Relaxed structures: Mg(0001) on Si-ended Ti3SiC2(0001) (312 MAX structure)

The metal film is strained to fit the substrate, and the learned potential PET-MAD placed it. DFT then relaxed the substrate's upper half and the film's two nearest planes, with the rest of the film rigid.

The substrate's slab alone (28 C, 14 Si and 42 Ti atoms), relaxed in r2SCAN+rVV10:
84
Lattice="1.5308 -7.9541 0 7.6538 -2.6514 0 0 0 36.7462" pbc="T T F"
Ti 6.124 -8.837 5.5
Ti 1.532 -6.186 5.5
Ti 4.593 -6.186 5.5
Ti 7.655 -6.186 5.5
Ti 3.063 -3.534 5.5
Ti 6.124 -3.534 5.5
Ti 1.532 -0.883 5.5
C 7.655 -9.721 6.531
C 3.062 -7.069 6.531
C 6.124 -7.069 6.531
C 1.532 -4.418 6.531
C 4.593 -4.418 6.531
C 7.655 -4.418 6.531
C 3.062 -1.767 6.531
Ti 1.532 -7.953 7.865
Ti 4.593 -7.953 7.865
Ti 7.655 -7.953 7.865
Ti 3.062 -5.302 7.865
Ti 6.124 -5.302 7.865
Ti 1.532 -2.651 7.865
Ti 4.593 -2.651 7.865
C 6.123 -8.837 9.128
C 1.531 -6.186 9.128
C 4.593 -6.186 9.128
C 7.654 -6.186 9.128
C 3.062 -3.534 9.128
C 6.123 -3.534 9.128
C 1.531 -0.883 9.128
Ti 7.654 -9.721 10.231
Ti 3.062 -7.07 10.231
Ti 6.123 -7.07 10.231
Ti 1.531 -4.418 10.231
Ti 4.592 -4.418 10.231
Ti 7.654 -4.418 10.231
Ti 3.062 -1.767 10.231
Si 4.592 -7.954 12.272
Si 7.654 -7.954 12.272
Si 3.062 -5.303 12.272
Si 6.123 -5.303 12.272
Si 1.531 -2.651 12.272
Si 4.592 -2.651 12.272
Si 0 0 12.272
Ti 7.656 -9.719 14.302
Ti 3.062 -7.073 14.305
Ti 6.126 -7.072 14.302
Ti 1.532 -4.421 14.297
Ti 4.592 -4.418 14.297
Ti 7.654 -4.414 14.297
Ti 3.064 -1.765 14.299
C 6.124 -8.838 15.411
C 1.531 -6.188 15.413
C 4.593 -6.189 15.403
C 7.658 -6.188 15.405
C 3.062 -3.533 15.404
C 6.125 -3.531 15.409
C 1.53 -0.88 15.411
Ti 9.177 -10.594 16.701
Ti 4.599 -7.961 16.693
Ti 7.662 -7.959 16.696
Ti 3.051 -5.318 16.675
Ti 6.127 -5.295 16.661
Ti 1.533 -2.646 16.657
Ti 4.6 -2.645 16.672
C 4.59 -4.432 17.923
C 7.658 -9.711 18.012
C 3.044 -7.07 18.028
C 6.141 -7.088 17.971
C 1.533 -4.444 17.98
C 7.652 -4.389 17.959
C 3.072 -1.755 17.97
Ti 4.626 -6.167 18.998
Ti 7.663 -6.153 19.017
Ti 3.057 -3.525 18.986
Ti 6.164 -8.863 19.102
Ti 6.064 -3.552 19.092
Ti 1.505 -0.915 19.057
Ti 1.53 -6.177 19.17
Si 3.771 -5.043 21.123
Si 6.137 -5.382 21.153
Si 7.595 -3.427 21.222
Si 7.665 -7.249 21.329
Si 1.547 -2.664 21.252
Si 3.93 -2.681 21.276
Si 7.543 -9.594 21.541

The substrate's slab alone (28 C, 14 Si and 42 Ti atoms), relaxed in r2SCAN+rVV10:
84
Lattice="1.5308 -7.9541 0 7.6538 -2.6514 0 0 0 36.7462" pbc="T T F"
Ti 6.124 -8.837 5.5
Ti 1.532 -6.186 5.5
Ti 4.593 -6.186 5.5
Ti 7.655 -6.186 5.5
Ti 3.063 -3.534 5.5
Ti 6.124 -3.534 5.5
Ti 1.532 -0.883 5.5
C 7.655 -9.721 6.531
C 3.062 -7.069 6.531
C 6.124 -7.069 6.531
C 1.532 -4.418 6.531
C 4.593 -4.418 6.531
C 7.655 -4.418 6.531
C 3.062 -1.767 6.531
Ti 1.532 -7.953 7.865
Ti 4.593 -7.953 7.865
Ti 7.655 -7.953 7.865
Ti 3.062 -5.302 7.865
Ti 6.124 -5.302 7.865
Ti 1.532 -2.651 7.865
Ti 4.593 -2.651 7.865
C 6.123 -8.837 9.128
C 1.531 -6.186 9.128
C 4.593 -6.186 9.128
C 7.654 -6.186 9.128
C 3.062 -3.534 9.128
C 6.123 -3.534 9.128
C 1.531 -0.883 9.128
Ti 7.654 -9.721 10.231
Ti 3.062 -7.07 10.231
Ti 6.123 -7.07 10.231
Ti 1.531 -4.418 10.231
Ti 4.592 -4.418 10.231
Ti 7.654 -4.418 10.231
Ti 3.062 -1.767 10.231
Si 4.592 -7.954 12.272
Si 7.654 -7.954 12.272
Si 3.062 -5.303 12.272
Si 6.123 -5.303 12.272
Si 1.531 -2.651 12.272
Si 4.592 -2.651 12.272
Si 0 0 12.272
Ti 7.654 -9.722 14.297
Ti 3.062 -7.07 14.297
Ti 6.123 -7.07 14.297
Ti 1.531 -4.419 14.297
Ti 4.592 -4.419 14.297
Ti 7.654 -4.419 14.297
Ti 3.062 -1.768 14.297
C 6.123 -8.838 15.407
C 1.531 -6.186 15.407
C 4.592 -6.186 15.407
C 7.654 -6.186 15.407
C 3.061 -3.535 15.407
C 6.123 -3.535 15.407
C 1.531 -0.884 15.407
Ti 4.592 -7.954 16.686
Ti 7.654 -7.954 16.686
Ti 3.062 -5.303 16.686
Ti 6.123 -5.303 16.686
Ti 1.531 -2.651 16.686
Ti 4.592 -2.651 16.686
Ti 0 0 16.686
C 7.654 -9.721 17.97
C 3.062 -7.07 17.97
C 6.123 -7.07 17.97
C 1.531 -4.419 17.97
C 4.592 -4.419 17.97
C 7.654 -4.419 17.97
C 3.061 -1.767 17.97
Ti 6.123 -8.838 19.074
Ti 1.53 -6.186 19.074
Ti 4.592 -6.186 19.074
Ti 7.654 -6.186 19.074
Ti 3.061 -3.535 19.074
Ti 6.123 -3.535 19.074
Ti 1.53 -0.884 19.074
Si 9.183 -10.604 21.218
Si 4.591 -7.952 21.218
Si 7.652 -7.952 21.218
Si 3.06 -5.301 21.218
Si 6.121 -5.301 21.218
Si 1.529 -2.65 21.218
Si 4.591 -2.65 21.218

The strained film alone (28 Mg atoms), relaxed in r2SCAN+rVV10:
28
Lattice="1.5308 -7.9541 0 7.6538 -2.6514 0 0 0 36.7462" pbc="T T F"
Mg 4.731 -8.384 23.279
Mg 7.574 -7.248 23.279
Mg 2.325 -6.49 23.279
Mg 5.168 -5.354 23.279
Mg 2.763 -3.46 23.279
Mg 5.606 -2.324 23.279
Mg 0.357 -1.566 23.279
Mg 6.483 -8.634 25.946
Mg 4.078 -6.74 25.946
Mg 6.92 -5.604 25.946
Mg 1.672 -4.846 25.946
Mg 4.515 -3.71 25.946
Mg 7.358 -2.574 25.946
Mg 2.11 -1.816 25.946
Mg 4.732 -8.384 28.598
Mg 7.575 -7.248 28.598
Mg 2.327 -6.49 28.598
Mg 5.169 -5.354 28.598
Mg 2.764 -3.46 28.598
Mg 5.607 -2.324 28.598
Mg 0.359 -1.566 28.598
Mg 6.482 -8.636 31.161
Mg 4.076 -6.743 31.161
Mg 6.919 -5.606 31.161
Mg 1.671 -4.849 31.161
Mg 4.513 -3.712 31.161
Mg 7.356 -2.576 31.161
Mg 2.108 -1.819 31.161
